Relaxed structures from a DFT study of BH2OC(CH3)(CHC(CH3)(O)) adsorbed on Rh(211)

They can include metastable forms and reference structures, such as a clean host or a free molecule. Learned potentials proposed many of the starting structures, and made any amorphous part.

A slab (BC5H9O2Rh72), relaxed in rev-vdW-DF2 with the first 36 atoms held:
89
Lattice="10.4379 0 0 -2.0876 10.227 0 0 0 25" pbc="T T F"
Rh 9.394 0.852 6
Rh 7.307 2.557 6
Rh 5.219 4.261 6
Rh 3.131 5.966 6
Rh 1.044 7.67 6
Rh -1.044 9.375 6
Rh 3.479 0 6.778
Rh 1.392 1.704 6.778
Rh -0.696 3.409 6.778
Rh 7.654 5.114 6.778
Rh 5.567 6.818 6.778
Rh 3.479 8.523 6.778
Rh 5.915 0.852 7.556
Rh 3.827 2.557 7.556
Rh 1.74 4.261 7.556
Rh -0.348 5.966 7.556
Rh 8.002 7.67 7.556
Rh 5.915 9.375 7.556
Rh 0 0 8.334
Rh 8.35 1.704 8.334
Rh 6.263 3.409 8.334
Rh 4.175 5.114 8.334
Rh 2.088 6.818 8.334
Rh 0 8.523 8.334
Rh 2.436 0.852 9.112
Rh 0.348 2.557 9.112
Rh 8.698 4.261 9.112
Rh 6.611 5.966 9.112
Rh 4.523 7.67 9.112
Rh 2.436 9.375 9.112
Rh 6.959 0 9.89
Rh 4.871 1.704 9.89
Rh 2.783 3.409 9.89
Rh 0.696 5.114 9.89
Rh -1.392 6.818 9.89
Rh 6.959 8.523 9.89
Rh 7.302 2.551 10.647
Rh 1.038 7.658 10.647
Rh -1.053 9.364 10.645
Rh 9.383 0.839 10.652
Rh 5.21 4.253 10.654
Rh 3.119 5.953 10.655
Rh 1.391 1.675 11.424
Rh 9.728 3.387 11.404
Rh 7.638 5.098 11.402
Rh 5.547 6.805 11.401
Rh 3.45 8.511 11.435
Rh 1.377 10.205 11.427
Rh 5.916 0.845 12.167
Rh 3.843 2.532 12.199
Rh 1.744 4.256 12.185
Rh -0.364 5.972 12.201
Rh 7.999 7.675 12.174
Rh 5.906 9.378 12.238
Rh 0.001 0.009 12.997
Rh 8.353 1.702 13.024
Rh 6.269 3.413 13.04
Rh 4.187 5.102 13.045
Rh 2.082 6.793 13.026
Rh -0.013 8.517 12.97
Rh 0.345 2.556 13.698
Rh 8.689 4.241 13.696
Rh 6.613 5.953 13.695
Rh 4.512 7.631 13.676
Rh 2.421 0.833 13.825
Rh 2.383 9.295 13.847
Rh 4.874 1.7 14.43
Rh 2.751 3.397 14.419
Rh 0.66 5.069 14.42
Rh 4.848 10.211 14.446
Rh -1.343 6.847 14.497
Rh 6.962 8.546 14.479
B -1.659 8.661 15.517
C 2.341 0.102 15.827
C 1.338 9.316 15.768
H 0.992 8.29 15.937
H -1.072 7.361 16.043
C 2.739 9.484 16.043
O -1.024 9.744 16.05
O 5.474 0.451 16.066
H 7.442 8.695 16.086
H 3.042 7.392 16.521
H 4.527 8.392 16.599
H 1.668 1.944 16.737
H 3.447 1.708 16.805
C 3.444 8.378 16.793
C 2.473 1.205 16.865
H 2.371 0.763 17.873
H 3.287 8.536 17.875

A slab (BC5H9O2Rh72), relaxed in rev-vdW-DF2 with the first 36 atoms held:
89
Lattice="10.4379 0 0 -2.0876 10.227 0 0 0 25" pbc="T T F"
Rh 9.394 0.852 6
Rh 7.307 2.557 6
Rh 5.219 4.261 6
Rh 3.131 5.966 6
Rh 1.044 7.67 6
Rh -1.044 9.375 6
Rh 3.479 0 6.778
Rh 1.392 1.704 6.778
Rh -0.696 3.409 6.778
Rh 7.654 5.114 6.778
Rh 5.567 6.818 6.778
Rh 3.479 8.523 6.778
Rh 5.915 0.852 7.556
Rh 3.827 2.557 7.556
Rh 1.74 4.261 7.556
Rh -0.348 5.966 7.556
Rh 8.002 7.67 7.556
Rh 5.915 9.375 7.556
Rh 0 0 8.334
Rh 8.35 1.704 8.334
Rh 6.263 3.409 8.334
Rh 4.175 5.114 8.334
Rh 2.088 6.818 8.334
Rh 0 8.523 8.334
Rh 2.436 0.852 9.112
Rh 0.348 2.557 9.112
Rh 8.698 4.261 9.112
Rh 6.611 5.966 9.112
Rh 4.523 7.67 9.112
Rh 2.436 9.375 9.112
Rh 6.959 0 9.89
Rh 4.871 1.704 9.89
Rh 2.783 3.409 9.89
Rh 0.696 5.114 9.89
Rh -1.392 6.818 9.89
Rh 6.959 8.523 9.89
Rh 5.229 4.239 10.62
Rh 3.119 5.953 10.647
Rh 9.38 0.841 10.664
Rh 7.298 2.545 10.653
Rh 1.032 7.649 10.673
Rh -1.057 9.365 10.661
Rh 1.371 1.695 11.396
Rh 9.713 3.399 11.406
Rh 7.627 5.103 11.425
Rh 5.555 6.792 11.397
Rh 3.463 8.499 11.412
Rh 1.366 10.211 11.401
Rh 5.917 0.858 12.18
Rh 3.817 2.563 12.172
Rh 1.713 4.269 12.18
Rh -0.367 5.983 12.223
Rh 7.993 7.662 12.19
Rh 5.917 9.362 12.197
Rh 0.008 0.005 13.034
Rh 8.356 1.713 13.034
Rh 6.253 3.417 13.018
Rh 4.173 5.094 12.976
Rh -0.015 8.519 13.037
Rh 2.104 6.828 13.118
Rh 2.419 0.869 13.699
Rh 0.337 2.537 13.711
Rh 8.68 4.26 13.7
Rh 4.508 7.731 13.699
Rh 2.403 9.418 13.698
Rh 6.532 5.956 13.835
Rh 6.906 0.026 14.415
Rh 4.836 1.683 14.417
Rh 2.792 3.413 14.475
Rh 0.628 5.032 14.459
Rh 9.012 6.793 14.48
Rh 6.909 8.493 14.483
B 3.319 5.609 14.827
H 1.992 6.35 14.838
O 4.188 6.455 15.608
H 2.888 4.566 15.706
C 5.641 6.192 15.759
H 5.501 4.058 16.147
C 6.182 7.501 16.249
O 8.53 6.911 16.423
C 5.893 4.973 16.617
C 7.547 7.787 16.583
H 5.43 8.146 16.721
H 6.974 4.854 16.774
H -1.643 9.469 17.054
C 7.887 8.982 17.437
H 7.069 9.713 17.469
H 5.401 5.107 17.599
H 8.1 8.637 18.463

A slab (BC5H9O2Rh72), relaxed in rev-vdW-DF2 with the first 36 atoms held:
89
Lattice="10.4379 0 0 -2.0876 10.227 0 0 0 25" pbc="T T F"
Rh 9.394 0.852 6
Rh 7.307 2.557 6
Rh 5.219 4.261 6
Rh 3.131 5.966 6
Rh 1.044 7.67 6
Rh -1.044 9.375 6
Rh 3.479 0 6.778
Rh 1.392 1.704 6.778
Rh -0.696 3.409 6.778
Rh 7.654 5.114 6.778
Rh 5.567 6.818 6.778
Rh 3.479 8.523 6.778
Rh 5.915 0.852 7.556
Rh 3.827 2.557 7.556
Rh 1.74 4.261 7.556
Rh -0.348 5.966 7.556
Rh 8.002 7.67 7.556
Rh 5.915 9.375 7.556
Rh 0 0 8.334
Rh 8.35 1.704 8.334
Rh 6.263 3.409 8.334
Rh 4.175 5.114 8.334
Rh 2.088 6.818 8.334
Rh 0 8.523 8.334
Rh 2.436 0.852 9.112
Rh 0.348 2.557 9.112
Rh 8.698 4.261 9.112
Rh 6.611 5.966 9.112
Rh 4.523 7.67 9.112
Rh 2.436 9.375 9.112
Rh 6.959 0 9.89
Rh 4.871 1.704 9.89
Rh 2.783 3.409 9.89
Rh 0.696 5.114 9.89
Rh -1.392 6.818 9.89
Rh 6.959 8.523 9.89
Rh 9.386 0.84 10.635
Rh 7.294 2.551 10.642
Rh 3.125 5.956 10.65
Rh 1.043 7.662 10.65
Rh 5.21 4.251 10.655
Rh -1.053 9.355 10.65
Rh 1.361 1.686 11.427
Rh 9.721 3.392 11.437
Rh 7.655 5.083 11.443
Rh 5.561 6.788 11.405
Rh 3.467 8.503 11.395
Rh 1.379 10.213 11.397
Rh 5.922 0.847 12.185
Rh 3.821 2.565 12.172
Rh 1.711 4.238 12.186
Rh -0.338 5.955 12.185
Rh 8.011 7.654 12.222
Rh 5.921 9.367 12.172
Rh 8.336 1.7 12.957
Rh 6.247 3.415 13.018
Rh 4.168 5.121 13.036
Rh 2.089 6.834 13.027
Rh 0.022 8.522 13.012
Rh -2.071 10.207 12.984
Rh 2.444 0.843 13.69
Rh 6.585 5.979 13.704
Rh 4.506 7.665 13.694
Rh 2.462 9.381 13.7
Rh 0.296 2.489 13.833
Rh 8.658 4.157 13.91
Rh 6.951 0.032 14.444
Rh 4.824 1.677 14.416
Rh 2.772 3.368 14.44
Rh 0.75 5.111 14.478
Rh 8.997 6.857 14.479
Rh 6.944 8.523 14.453
H 2.052 4.569 15.526
B -1.024 5.286 15.678
O 8.716 0.094 15.773
H 6.886 2.025 15.879
C 9.797 2.291 15.851
C 8.668 3.273 15.882
C 9.738 0.862 16.001
H -1.195 6.684 16.121
H -1.403 9.437 16.149
H 0.225 2.699 16.387
C 7.328 2.869 16.441
H 6.628 3.715 16.408
C 0.489 0.181 16.629
H 1.393 0.804 16.579
O 9.107 4.421 16.687
H 7.457 2.553 17.492
H -1.841 10.216 17.689

A slab (BC5H9O2Rh72), relaxed in rev-vdW-DF2 with the first 36 atoms held:
89
Lattice="10.4379 0 0 -2.0876 10.227 0 0 0 25" pbc="T T F"
Rh 9.394 0.852 6
Rh 7.307 2.557 6
Rh 5.219 4.261 6
Rh 3.131 5.966 6
Rh 1.044 7.67 6
Rh -1.044 9.375 6
Rh 3.479 0 6.778
Rh 1.392 1.704 6.778
Rh -0.696 3.409 6.778
Rh 7.654 5.114 6.778
Rh 5.567 6.818 6.778
Rh 3.479 8.523 6.778
Rh 5.915 0.852 7.556
Rh 3.827 2.557 7.556
Rh 1.74 4.261 7.556
Rh -0.348 5.966 7.556
Rh 8.002 7.67 7.556
Rh 5.915 9.375 7.556
Rh 0 0 8.334
Rh 8.35 1.704 8.334
Rh 6.263 3.409 8.334
Rh 4.175 5.114 8.334
Rh 2.088 6.818 8.334
Rh 0 8.523 8.334
Rh 2.436 0.852 9.112
Rh 0.348 2.557 9.112
Rh 8.698 4.261 9.112
Rh 6.611 5.966 9.112
Rh 4.523 7.67 9.112
Rh 2.436 9.375 9.112
Rh 6.959 0 9.89
Rh 4.871 1.704 9.89
Rh 2.783 3.409 9.89
Rh 0.696 5.114 9.89
Rh -1.392 6.818 9.89
Rh 6.959 8.523 9.89
Rh 3.122 5.952 10.643
Rh 1.037 7.662 10.64
Rh -1.064 9.376 10.628
Rh 9.379 0.843 10.654
Rh 7.299 2.547 10.663
Rh 5.219 4.244 10.657
Rh 1.379 1.668 11.419
Rh 9.736 3.382 11.403
Rh 7.646 5.096 11.399
Rh 5.555 6.793 11.406
Rh 3.456 8.502 11.409
Rh 1.368 10.204 11.422
Rh 5.876 0.834 12.213
Rh 3.832 2.542 12.183
Rh 1.764 4.242 12.192
Rh -0.341 5.954 12.179
Rh 8.02 7.67 12.184
Rh 5.906 9.381 12.18
Rh 10.423 0.014 13.018
Rh 8.334 1.705 13.046
Rh 6.264 3.409 13.049
Rh 4.191 5.102 13.015
Rh 2.117 6.775 12.98
Rh -0.024 8.548 13.014
Rh 0.337 2.576 13.693
Rh 8.686 4.26 13.71
Rh 6.653 5.968 13.71
Rh 4.552 7.642 13.699
Rh 2.388 0.872 13.821
Rh 2.405 9.27 13.81
Rh 0.678 5.084 14.413
Rh 6.935 8.496 14.418
Rh 4.856 10.158 14.422
Rh 4.808 1.602 14.508
Rh 2.778 3.444 14.458
Rh -1.336 6.851 14.475
B 0.49 8.464 15.049
H 1.959 8.317 15.124
H 0.18 7.153 15.423
C 2.351 0.5 15.915
O 0.085 9.319 16.063
H 0.242 0.835 16.215
C 3.745 0.912 16.272
O 3.373 3.307 16.372
H 1.263 2.248 16.642
C 4.159 2.261 16.573
H 4.352 0.117 16.717
C 1.199 1.155 16.655
H 5.929 3.379 17.042
C 5.36 2.526 17.441
H 6.017 1.65 17.508
H 1.224 0.811 17.705
H 5.016 2.795 18.455

A slab (BC5H9O2Rh72), relaxed in rev-vdW-DF2 with the first 36 atoms held:
89
Lattice="10.4379 0 0 -2.0876 10.227 0 0 0 25" pbc="T T F"
Rh 9.394 0.852 6
Rh 7.307 2.557 6
Rh 5.219 4.261 6
Rh 3.131 5.966 6
Rh 1.044 7.67 6
Rh -1.044 9.375 6
Rh 3.479 0 6.778
Rh 1.392 1.704 6.778
Rh -0.696 3.409 6.778
Rh 7.654 5.114 6.778
Rh 5.567 6.818 6.778
Rh 3.479 8.523 6.778
Rh 5.915 0.852 7.556
Rh 3.827 2.557 7.556
Rh 1.74 4.261 7.556
Rh -0.348 5.966 7.556
Rh 8.002 7.67 7.556
Rh 5.915 9.375 7.556
Rh 0 0 8.334
Rh 8.35 1.704 8.334
Rh 6.263 3.409 8.334
Rh 4.175 5.114 8.334
Rh 2.088 6.818 8.334
Rh 0 8.523 8.334
Rh 2.436 0.852 9.112
Rh 0.348 2.557 9.112
Rh 8.698 4.261 9.112
Rh 6.611 5.966 9.112
Rh 4.523 7.67 9.112
Rh 2.436 9.375 9.112
Rh 6.959 0 9.89
Rh 4.871 1.704 9.89
Rh 2.783 3.409 9.89
Rh 0.696 5.114 9.89
Rh -1.392 6.818 9.89
Rh 6.959 8.523 9.89
Rh 9.384 0.844 10.642
Rh 7.307 2.557 10.64
Rh 1.042 7.655 10.648
Rh -1.042 9.355 10.631
Rh 5.208 4.26 10.652
Rh 3.123 5.958 10.656
Rh 1.381 1.667 11.425
Rh 9.733 3.379 11.418
Rh 7.638 5.101 11.402
Rh 5.542 6.806 11.401
Rh 3.442 8.518 11.444
Rh 1.37 10.202 11.416
Rh 5.911 0.854 12.155
Rh 3.843 2.551 12.193
Rh 1.723 4.215 12.2
Rh -0.348 5.958 12.176
Rh 7.992 7.686 12.184
Rh 5.89 9.39 12.21
Rh 8.324 1.721 12.995
Rh 6.265 3.423 13.019
Rh 4.182 5.109 13.041
Rh 2.084 6.785 13.04
Rh 0 8.492 12.982
Rh -2.065 10.202 13.011
Rh 8.68 4.263 13.698
Rh 6.611 5.999 13.71
Rh 4.533 7.641 13.695
Rh 2.473 0.871 13.775
Rh 0.304 2.475 13.84
Rh 2.378 9.297 13.852
Rh 6.92 0.001 14.439
Rh 4.9 1.711 14.414
Rh 2.761 3.427 14.43
Rh 0.644 5.072 14.424
Rh 9.023 6.77 14.421
Rh 6.986 8.58 14.479
B 0.036 0.261 15.097
H -0.25 1.665 15.252
H 7.187 10.004 15.545
C 2.354 0.36 15.809
C 1.24 9.473 15.78
H 0.777 8.491 15.935
C 2.657 9.51 16.023
O -1.056 10.079 15.986
O 5.471 0.438 16.052
H 2.788 7.408 16.522
H 4.356 8.275 16.544
H 1.912 2.337 16.598
C 2.579 1.48 16.812
H 3.622 1.822 16.829
C 3.282 8.357 16.772
H 2.315 1.109 17.82
H 3.175 8.539 17.856
